Relaxed surfaces of RhSn2 (Fm-3m)

Miller indices refer to the conventional cell with roughly a = 6.4 Å. A slab's termination, or an adsorbate's site, needn't be the most stable one. Unless it was free, the lattice is the bulk crystal's, which may come from another functional.

A (111) slab (3 Rh and 6 Sn atoms), relaxed in RPBE:
9
Lattice="4.5702 0 0 -2.2851 3.9579 0 0 0 23.6689" pbc="T T F"
Sn 2.285 1.319 7.163
Rh 0 0 8.131
Sn 0 2.639 9.005
Sn 0 0 10.87
Rh 0 2.639 11.834
Sn 2.285 1.319 12.799
Sn 0 2.639 14.664
Rh 2.285 1.319 15.537
Sn 0 0 16.506

A (111) slab with H added as an adsorbate (1 H, 9 Rh and 18 Sn atoms), relaxed in RPBE with the first 15 atoms held:
28
Lattice="0 7.9158 0 -6.8553 3.9579 0 0 0 23.6689" pbc="T T F"
Sn -2.285 1.319 5.913
Sn -4.57 5.277 5.913
Sn 0 5.277 5.913
Rh 0 0 6.881
Rh -2.285 3.958 6.881
Rh -4.57 7.916 6.881
Sn -4.57 2.639 7.755
Sn 0 2.639 7.755
Sn -2.285 6.597 7.755
Sn 0 0 9.62
Sn -2.285 3.958 9.62
Sn -4.57 7.916 9.62
Rh -4.57 2.639 10.584
Rh 0 2.639 10.584
Rh -2.285 6.597 10.584
Sn -2.285 1.32 11.514
Sn -4.571 5.279 11.54
Sn -6.855 9.237 11.54
Sn -4.547 2.628 13.392
Sn -0.023 2.628 13.392
Sn -2.285 6.639 13.376
Rh -4.572 5.271 14.302
Rh -6.853 9.229 14.302
Rh -2.285 1.329 14.479
Sn -4.595 7.894 15.229
Sn -6.831 11.852 15.229
Sn -2.285 4.029 15.263
H -2.285 1.768 16.038

A (111) slab with CO added as an adsorbate (1 C, 1 O, 9 Rh and 18 Sn atoms), relaxed in RPBE with the first 15 atoms held:
29
Lattice="0 7.9158 0 -6.8553 3.9579 0 0 0 23.6689" pbc="T T F"
Sn -2.285 1.319 5.913
Sn -4.57 5.277 5.913
Sn 0 5.277 5.913
Rh 0 0 6.881
Rh -2.285 3.958 6.881
Rh -4.57 7.916 6.881
Sn -4.57 2.639 7.755
Sn 0 2.639 7.755
Sn -2.285 6.597 7.755
Sn 0 0 9.62
Sn -2.285 3.958 9.62
Sn -4.57 7.916 9.62
Rh -4.57 2.639 10.584
Rh 0 2.639 10.584
Rh -2.285 6.597 10.584
Sn -2.285 1.319 11.517
Sn -4.57 5.277 11.496
Sn 0 5.277 11.517
Sn -4.57 2.721 13.374
Sn -6.783 6.554 13.375
Sn -2.356 6.554 13.375
Rh -6.854 9.234 14.279
Rh -2.284 9.234 14.279
Rh -4.57 5.277 14.725
Sn -2.147 3.877 15.215
Sn -0.136 7.835 15.215
Sn -4.569 8.073 15.215
C -4.57 5.279 16.586
O -4.57 5.28 17.755

A (111) slab (9 Rh and 18 Sn atoms), relaxed in RPBE with the first 15 atoms held:
27
Lattice="0 7.9158 0 -6.8553 3.9579 0 0 0 23.6689" pbc="T T F"
Sn -2.285 1.319 5.913
Sn -4.57 5.277 5.913
Sn 0 5.277 5.913
Rh 0 0 6.881
Rh -2.285 3.958 6.881
Rh -4.57 7.916 6.881
Sn -4.57 2.639 7.755
Sn 0 2.639 7.755
Sn -2.285 6.597 7.755
Sn 0 0 9.62
Sn -2.285 3.958 9.62
Sn -4.57 7.916 9.62
Rh -4.57 2.639 10.584
Rh 0 2.639 10.584
Rh -2.285 6.597 10.584
Sn -2.285 1.319 11.542
Sn -4.57 5.277 11.542
Sn 0 5.277 11.542
Sn -4.57 2.639 13.4
Sn -6.855 6.595 13.4
Sn -2.285 6.595 13.4
Rh -4.57 5.277 14.281
Rh -6.854 9.234 14.282
Rh -2.284 9.234 14.281
Sn -2.284 3.956 15.246
Sn -4.569 7.915 15.246
Sn 0 7.914 15.246
